Relaxed structures from a DFT study of the gas-phase reaction WCl5 + SiF(OH)(OSiH3)2 → W(OSiF(OSiH3)2)Cl4 + HCl; second reactant: a molecular model of a silanol beside a fluoride, surface modeled: silica

They can include metastable forms and fragments. Learned potentials proposed many of the starting structures.

A free molecule (4 Cl, 1 F, 6 H, 3 O, 3 Si and 1 W atoms, doublet), relaxed in ωB97X-D3(BJ):
18
pbc="F F F"
W 0.905 -1.496 1.612
Cl -0.733 -2.988 2.001
Cl 1.969 -0.499 3.328
Cl 2.437 -3.2 1.692
Cl -0.722 0.179 1.762
O 1.304 -1.022 -0.078
Si 0.546 -0.249 -1.355
F 1.388 -0.676 -2.617
O 0.639 1.324 -1.134
Si 1.061 2.518 -0.067
H -0.164 3.123 0.496
H 1.829 3.53 -0.831
H 1.91 1.937 0.999
O -0.934 -0.822 -1.483
Si -2.521 -0.482 -1.141
H -2.648 0.943 -0.754
H -2.974 -1.375 -0.054
H -3.293 -0.744 -2.378

The reactants' complex (5 Cl, 1 F, 7 H, 3 O, 3 Si and 1 W atoms, doublet), relaxed in ωB97X-D3(BJ):
20
pbc="F F F"
W 1.297 -1.125 1.817
Cl -0.341 0.545 1.726
Cl -0.35 -2.683 1.696
Cl 2.89 -2.788 1.596
Cl 2.865 0.45 1.35
Cl 1.451 -1.033 4.049
O 1.175 -1.239 -0.372
H 1.781 -1.899 -0.738
Si 0.208 -0.381 -1.45
F 0.661 -0.999 -2.836
O -1.318 -0.732 -1.191
Si -2.774 -0.409 -0.475
H -3.816 -0.85 -1.433
H -2.887 -1.17 0.786
H -2.896 1.046 -0.233
O 0.596 1.156 -1.408
Si 0.402 2.693 -0.827
H -1.009 2.9 -0.432
H 0.752 3.606 -1.941
H 1.312 2.911 0.316
